Relaxed structures from a DFT study of SiF adsorbed on Si-terminated C54-TiSi2(111) precovered with 17.6 Si per nm²

They can include metastable forms and reference structures, such as a clean host or a free molecule. Learned potentials proposed many of the starting structures, and made any amorphous part.

A slab (FSi73Ti24), relaxed in rev-vdW-DF2 with the first 30 atoms held:
98
Lattice="11.8869 0 0 -3.2621 11.4608 0 0 0 25" pbc="T T F"
Si 0.07 2.651 6
Si 6.014 2.651 6
Si 2.945 6.471 6
Si 8.889 6.471 6
Si -0.123 10.292 6
Si 5.82 10.292 6
Si 3.042 1.896 6.934
Si 8.986 1.896 6.934
Si -0.026 5.716 6.934
Si 5.917 5.716 6.934
Si 2.849 9.536 6.934
Si 8.792 9.536 6.934
Ti 5.072 0.384 7.256
Ti 11.016 0.384 7.256
Ti 2.004 4.204 7.256
Ti 7.947 4.204 7.256
Ti -1.065 8.024 7.256
Ti 4.879 8.024 7.256
Ti -0.968 3.448 8.19
Ti 4.975 3.448 8.19
Ti 1.907 7.269 8.19
Ti 7.85 7.269 8.19
Ti -1.162 11.089 8.19
Ti 4.782 11.089 8.19
Si 1.062 1.936 8.512
Si 7.005 1.936 8.512
Si 3.937 5.757 8.512
Si 9.88 5.757 8.512
Si 0.868 9.577 8.512
Si 6.812 9.577 8.512
Si 4.002 1.21 9.403
Si 9.956 1.205 9.428
Si 0.928 5.041 9.429
Si 6.854 5.015 9.434
Si -2.132 8.833 9.418
Si 3.8 8.856 9.43
Si 2.89 3.477 9.691
Si 8.852 3.476 9.73
Si -0.152 7.287 9.691
Si 5.776 7.266 9.681
Si 2.708 11.12 9.697
Si 8.651 11.072 9.709
Si 5.933 2.704 10.644
Si 2.893 6.547 10.576
Si 8.821 6.496 10.623
Si -0.208 10.288 10.633
Si 5.715 10.309 10.644
Si -0.007 2.714 10.663
Ti 2.009 1.119 10.982
Ti 7.963 1.189 11.026
Ti 7.741 8.758 10.997
Ti -1.038 5.007 11.093
Ti 4.878 4.991 11.117
Ti 1.832 8.87 11.117
Ti 4.883 0.38 11.897
Ti -1.115 7.999 11.93
Ti 4.753 7.974 11.908
Ti 10.906 0.369 11.989
Si 3.873 2.683 12
Ti 1.919 4.232 11.974
Ti 7.803 4.188 12.026
Si 9.877 2.754 12.149
Si 0.98 6.584 12.081
Si 6.823 6.571 12.096
Si -2.209 10.287 12.094
Si 3.745 10.423 12.134
Si 0.909 2.019 12.99
Si 6.8 1.894 13.114
Si 6.622 9.629 13.059
Si 9.678 5.869 13.174
Si 3.375 6.079 13.187
Si 0.589 9.592 13.337
Si 8.792 0.432 13.403
Si 8.685 8.17 13.383
Si 2.568 0.276 13.527
Si 2.857 8.504 13.545
Si -0.061 4.959 13.606
Si 5.813 4.096 13.784
Si 4.392 1.528 14.305
Si 3.3 3.766 14.318
Si -2.942 11.152 14.328
Si 7.497 5.738 14.386
Si 5.426 6.963 14.423
Si 10.782 1.658 14.47
Si 9.005 3.368 14.52
Si -0.206 7.27 14.453
Si 4.11 10.442 14.656
Si 0.953 3.338 14.938
Si 6.06 9.034 15.303
Si 6.872 2.532 15.401
Si 1.998 7.439 15.465
Si 8.523 9.162 15.535
Si 9.538 5.431 15.629
Si 3.767 5.748 15.723
Si 1.009 9.68 15.788
Si 5.731 0.282 15.854
Si -1.121 8.588 16.256
F -1.082 7.932 17.742

A slab (FSi73Ti24), relaxed in rev-vdW-DF2 with the first 30 atoms held:
98
Lattice="11.8869 0 0 -3.2621 11.4608 0 0 0 25" pbc="T T F"
Si 0.07 2.651 6
Si 6.014 2.651 6
Si 2.945 6.471 6
Si 8.889 6.471 6
Si -0.123 10.292 6
Si 5.82 10.292 6
Si 3.042 1.896 6.934
Si 8.986 1.896 6.934
Si -0.026 5.716 6.934
Si 5.917 5.716 6.934
Si 2.849 9.536 6.934
Si 8.792 9.536 6.934
Ti 5.072 0.384 7.256
Ti 11.016 0.384 7.256
Ti 2.004 4.204 7.256
Ti 7.947 4.204 7.256
Ti -1.065 8.024 7.256
Ti 4.879 8.024 7.256
Ti -0.968 3.448 8.19
Ti 4.975 3.448 8.19
Ti 1.907 7.269 8.19
Ti 7.85 7.269 8.19
Ti -1.162 11.089 8.19
Ti 4.782 11.089 8.19
Si 1.062 1.936 8.512
Si 7.005 1.936 8.512
Si 3.937 5.757 8.512
Si 9.88 5.757 8.512
Si 0.868 9.577 8.512
Si 6.812 9.577 8.512
Si 3.984 1.2 9.421
Si 9.952 1.209 9.438
Si 0.932 5.02 9.444
Si 6.874 5.023 9.421
Si -2.127 8.832 9.43
Si 3.81 8.84 9.423
Si 2.914 3.444 9.671
Si 8.851 3.476 9.734
Si -0.139 7.273 9.717
Si 5.763 7.282 9.694
Si 2.706 11.094 9.659
Si 8.652 11.086 9.742
Si -0.037 2.704 10.642
Si 5.919 2.681 10.587
Si 2.865 6.531 10.614
Si -0.276 10.311 10.605
Si 8.853 6.47 10.661
Si 5.723 10.315 10.656
Ti 4.906 4.996 11.034
Ti 1.78 8.841 10.997
Ti 7.76 8.775 10.998
Ti 1.979 1.174 11.07
Ti 7.947 1.199 11.066
Ti -0.981 5.025 11.186
Ti 4.929 0.344 11.83
Ti 1.963 4.178 11.872
Ti -1.187 8.005 11.944
Ti 10.87 0.405 11.988
Ti 7.755 4.153 11.994
Si 6.867 6.55 12.043
Ti 4.781 7.995 12.012
Si 4.001 2.678 12.11
Si 3.7 10.353 12.075
Si 9.869 2.779 12.172
Si 0.996 6.601 12.21
Si -2.197 10.379 12.297
Si 3.555 5.929 13.085
Si 6.682 9.661 13.1
Si 6.583 1.868 13.151
Si 0.907 2.135 13.179
Si 0.522 9.609 13.165
Si 2.872 0.409 13.36
Si 8.633 0.374 13.44
Si 8.566 8.04 13.371
Si 2.632 8.328 13.37
Si -1.666 5.958 13.522
Si 5.58 4.104 13.557
Si 0.381 4.589 13.811
Si 3.244 3.576 14.315
Si 7.551 5.773 14.26
Si 10.478 1.608 14.371
Si 8.879 3.514 14.43
Si 3.75 10.351 14.544
Si 8.684 11.031 14.462
Si 5.321 6.666 14.574
Si -0.848 8.099 14.671
Si 1.431 6.673 14.754
Si 5.564 8.897 15.056
Si 5.914 0.853 15.342
Si 3.604 1.438 15.325
Si 6.765 3.023 15.437
Si 0.304 2.846 15.477
Si 1.396 9.005 15.471
Si 7.967 9.004 15.497
Si 3.421 5.567 15.633
Si 9.419 5.476 15.758
Si 1.453 0.816 15.998
F 1.251 0.224 17.497

A slab (FSi73Ti24), relaxed in rev-vdW-DF2 with the first 30 atoms held:
98
Lattice="11.8869 0 0 -3.2621 11.4608 0 0 0 25" pbc="T T F"
Si 0.07 2.651 6
Si 6.014 2.651 6
Si 2.945 6.471 6
Si 8.889 6.471 6
Si -0.123 10.292 6
Si 5.82 10.292 6
Si 3.042 1.896 6.934
Si 8.986 1.896 6.934
Si -0.026 5.716 6.934
Si 5.917 5.716 6.934
Si 2.849 9.536 6.934
Si 8.792 9.536 6.934
Ti 5.072 0.384 7.256
Ti 11.016 0.384 7.256
Ti 2.004 4.204 7.256
Ti 7.947 4.204 7.256
Ti -1.065 8.024 7.256
Ti 4.879 8.024 7.256
Ti -0.968 3.448 8.19
Ti 4.975 3.448 8.19
Ti 1.907 7.269 8.19
Ti 7.85 7.269 8.19
Ti -1.162 11.089 8.19
Ti 4.782 11.089 8.19
Si 1.062 1.936 8.512
Si 7.005 1.936 8.512
Si 3.937 5.757 8.512
Si 9.88 5.757 8.512
Si 0.868 9.577 8.512
Si 6.812 9.577 8.512
Si 4 1.206 9.415
Si 9.941 1.21 9.434
Si 0.933 5.037 9.426
Si 6.851 5.019 9.428
Si -2.129 8.846 9.413
Si 3.793 8.866 9.425
Si 2.891 3.459 9.696
Si 8.85 3.487 9.732
Si -0.153 7.284 9.666
Si 5.758 7.279 9.67
Si 2.705 11.13 9.721
Si 8.65 11.083 9.709
Si 2.895 6.545 10.574
Si 8.822 6.512 10.595
Si -0.194 10.286 10.636
Si 5.72 10.338 10.625
Si -0.005 2.696 10.665
Si 5.944 2.706 10.655
Ti 2.013 1.111 11.011
Ti 7.729 8.777 10.981
Ti 7.952 1.205 11.089
Ti -1.045 4.997 11.08
Ti 4.874 4.988 11.088
Ti 1.844 8.863 11.118
Ti -1.116 7.991 11.878
Ti 4.724 7.974 11.91
Ti 4.9 0.378 11.967
Ti 10.917 0.359 12.008
Si 3.903 2.69 12.05
Ti 1.916 4.204 11.963
Ti 7.827 4.209 12.028
Si 0.957 6.545 12.027
Si 6.818 6.593 12.024
Si 9.895 2.752 12.147
Si -2.214 10.264 12.087
Si 3.787 10.421 12.111
Si 0.895 1.988 13.021
Si 9.673 5.909 13.115
Si 3.35 6.064 13.138
Si 6.58 9.608 13.071
Si 6.788 1.879 13.266
Si 8.673 8.168 13.314
Si 0.552 9.566 13.314
Si 8.831 0.434 13.427
Si 2.59 0.237 13.539
Si 5.709 4.147 13.585
Si -0.072 4.872 13.585
Si 2.868 8.592 13.615
Si -0.126 7.195 14.246
Si 7.399 5.778 14.284
Si 4.221 1.63 14.419
Si 3.182 3.788 14.357
Si 5.346 6.979 14.403
Si -2.874 11.084 14.375
Si 10.794 1.55 14.544
Si 9.12 3.351 14.524
Si 4.139 10.446 14.656
Si 0.875 3.292 14.988
Si 6.929 3.041 15.445
Si 2.076 7.249 15.366
Si 6.042 8.999 15.357
Si 6.12 0.84 15.544
Si 9.408 5.556 15.489
Si 8.458 9.059 15.494
Si 3.819 5.654 15.771
Si 0.554 9.059 15.778
Si -1.552 7.773 16.252
F -1.308 7.46 17.833

A slab (FSi73Ti24), relaxed in rev-vdW-DF2 with the first 30 atoms held:
98
Lattice="11.8869 0 0 -3.2621 11.4608 0 0 0 25" pbc="T T F"
Si 0.07 2.651 6
Si 6.014 2.651 6
Si 2.945 6.471 6
Si 8.889 6.471 6
Si -0.123 10.292 6
Si 5.82 10.292 6
Si 3.042 1.896 6.934
Si 8.986 1.896 6.934
Si -0.026 5.716 6.934
Si 5.917 5.716 6.934
Si 2.849 9.536 6.934
Si 8.792 9.536 6.934
Ti 5.072 0.384 7.256
Ti 11.016 0.384 7.256
Ti 2.004 4.204 7.256
Ti 7.947 4.204 7.256
Ti -1.065 8.024 7.256
Ti 4.879 8.024 7.256
Ti -0.968 3.448 8.19
Ti 4.975 3.448 8.19
Ti 1.907 7.269 8.19
Ti 7.85 7.269 8.19
Ti -1.162 11.089 8.19
Ti 4.782 11.089 8.19
Si 1.062 1.936 8.512
Si 7.005 1.936 8.512
Si 3.937 5.757 8.512
Si 9.88 5.757 8.512
Si 0.868 9.577 8.512
Si 6.812 9.577 8.512
Si 4.018 1.201 9.419
Si 0.958 5.025 9.448
Si 6.874 5.019 9.431
Si -2.115 8.83 9.429
Si 3.795 8.851 9.448
Si 9.943 1.198 9.454
Si 2.9 3.444 9.669
Si 8.853 3.454 9.747
Si -0.128 7.26 9.712
Si 5.751 7.278 9.667
Si 2.728 11.114 9.739
Si 8.667 11.065 9.682
Si 2.799 6.486 10.6
Si 8.821 6.525 10.606
Si -0.214 10.316 10.619
Si 5.669 10.306 10.629
Si -0.036 2.654 10.66
Si 5.967 2.706 10.668
Ti 2.022 1.158 11.016
Ti -1.065 4.982 11.02
Ti 7.732 8.807 11.002
Ti 7.968 1.183 11.134
Ti 4.895 5.002 11.06
Ti 1.786 8.829 11.075
Ti 10.931 0.32 11.899
Ti 4.9 0.393 11.935
Ti 1.923 4.192 11.928
Ti -1.12 8.007 11.903
Ti 4.728 7.978 11.926
Si 3.931 2.73 12.041
Ti 7.84 4.192 12.022
Si 6.807 6.583 12.022
Si -2.204 10.308 12.088
Si 9.954 2.719 12.298
Si 3.745 10.383 12.287
Si 1.003 6.596 12.397
Si 0.776 1.876 13.107
Si 3.506 5.902 13.125
Si 9.757 5.909 13.089
Si 6.513 9.585 13.13
Si 6.792 1.797 13.288
Si 8.627 8.164 13.335
Si 0.547 9.632 13.269
Si -0.198 4.525 13.351
Si 2.708 8.269 13.427
Si 2.651 0.287 13.488
Si 8.907 0.409 13.467
Si 5.729 4.436 13.515
Si 4.296 1.748 14.339
Si 7.646 5.977 14.329
Si 3.091 3.785 14.379
Si 5.459 7.173 14.438
Si -3.092 11.287 14.383
Si -0.743 7.563 14.584
Si 9.493 3.203 14.686
Si 3.599 10.692 14.788
Si 0.861 3.318 15.011
Si 7.142 3.4 15.126
Si 1.594 6.909 15.201
Si 9.168 9.102 15.447
Si 1.703 9.295 15.42
Si 10.098 0.987 15.466
Si 9.788 5.487 15.544
Si 6.758 8.915 15.485
Si 6.131 1.313 15.721
Si 3.753 5.737 15.662
Si 5.433 10.689 16.296
F 5.071 10.599 17.879

A slab (FSi73Ti24), relaxed in rev-vdW-DF2 with the first 30 atoms held:
98
Lattice="11.8869 0 0 -3.2621 11.4608 0 0 0 25" pbc="T T F"
Si 0.07 2.651 6
Si 6.014 2.651 6
Si 2.945 6.471 6
Si 8.889 6.471 6
Si -0.123 10.292 6
Si 5.82 10.292 6
Si 3.042 1.896 6.934
Si 8.986 1.896 6.934
Si -0.026 5.716 6.934
Si 5.917 5.716 6.934
Si 2.849 9.536 6.934
Si 8.792 9.536 6.934
Ti 5.072 0.384 7.256
Ti 11.016 0.384 7.256
Ti 2.004 4.204 7.256
Ti 7.947 4.204 7.256
Ti -1.065 8.024 7.256
Ti 4.879 8.024 7.256
Ti -0.968 3.448 8.19
Ti 4.975 3.448 8.19
Ti 1.907 7.269 8.19
Ti 7.85 7.269 8.19
Ti -1.162 11.089 8.19
Ti 4.782 11.089 8.19
Si 1.062 1.936 8.512
Si 7.005 1.936 8.512
Si 3.937 5.757 8.512
Si 9.88 5.757 8.512
Si 0.868 9.577 8.512
Si 6.812 9.577 8.512
Si 3.986 1.198 9.421
Si 9.942 1.211 9.43
Si 0.926 5.044 9.423
Si 6.861 5.024 9.419
Si -2.129 8.842 9.401
Si 3.79 8.856 9.415
Si 2.888 3.449 9.624
Si -0.14 7.29 9.71
Si 5.739 7.291 9.688
Si 2.702 11.125 9.713
Si 8.644 11.089 9.696
Si 8.852 3.494 9.751
Si -0.015 2.7 10.614
Si 2.86 6.51 10.618
Si 8.87 6.495 10.636
Si -0.238 10.315 10.622
Si 5.972 2.693 10.651
Si 5.689 10.316 10.651
Ti 7.738 8.768 10.947
Ti 4.89 4.974 11.037
Ti 1.798 8.843 11.02
Ti 1.978 1.153 11.054
Ti 7.965 1.182 11.096
Ti -0.992 5.016 11.157
Ti 1.934 4.206 11.816
Ti 4.878 0.402 11.929
Ti -1.161 8.021 11.938
Ti 10.918 0.396 11.967
Si 3.918 2.718 11.97
Si 6.848 6.552 11.974
Ti 4.756 7.966 12.046
Si 9.915 2.737 12.121
Ti 7.853 4.186 12.108
Si -2.254 10.3 12.075
Si 0.985 6.59 12.194
Si 3.695 10.369 12.156
Si 6.624 9.677 12.966
Si 0.883 2.211 13.123
Si 6.776 1.824 13.238
Si 3.587 5.792 13.16
Si 0.607 9.686 13.194
Si 8.558 8.096 13.292
Si 9.985 5.913 13.354
Si 2.62 8.181 13.363
Si 2.601 0.32 13.543
Si 8.818 0.409 13.49
Si 5.654 4.155 13.521
Si 0.197 4.64 13.681
Si 7.413 5.873 14.241
Si 4.294 1.783 14.319
Si -2.891 11.055 14.331
Si 2.703 3.59 14.367
Si 10.782 1.513 14.476
Si 9.2 3.403 14.47
Si -0.563 7.951 14.472
Si 3.812 10.475 14.588
Si 5.24 6.713 14.691
Si 1.438 6.634 14.836
Si 5.621 8.967 15.046
Si 7.009 3.171 15.307
Si 1.669 9.067 15.417
Si 8.027 9.14 15.387
Si 0.513 3.093 15.489
Si 6.124 1.006 15.61
Si 9.264 5.548 15.641
Si 3.392 5.486 15.742
Si -2.097 7.8 16.254
F -1.549 8.056 17.755
